Relaxed structures: Fm-3m TiN(100) on Fm-3m TaN(100)

1 cell of TiN(100) on 1 of TaN(100), with [01-1] along [011]; the film is strained by +3.7% and +3.7% in the plane and −1.3% along its normal. The learned potential PET-MAD placed the film on the substrate, for up to three pairs of terminations. DFT then relaxed up to 6 Å on each side of the interface, with the rest of the substrate held and the rest of the film rigid, and the same atoms of each slab alone.

The strained slab of Fm-3m TiN(100) alone (6 N and 6 Ti atoms), relaxed in r2SCAN+rVV10:
12
Lattice="3.1032 0 0 0 3.1032 0 0 0 24" pbc="T T F"
N 2.964 3.041 6.793
Ti 1.412 1.489 6.938
N 1.412 1.489 8.875
Ti 2.964 3.041 8.93
Ti 1.413 1.49 10.964
N 2.964 3.041 10.992
N 1.415 1.489 13.031
Ti 2.962 3.041 13.052
Ti 1.413 1.488 15.113
N 2.966 3.041 15.133
Ti 2.966 3.039 17.079
N 1.417 1.49 17.229
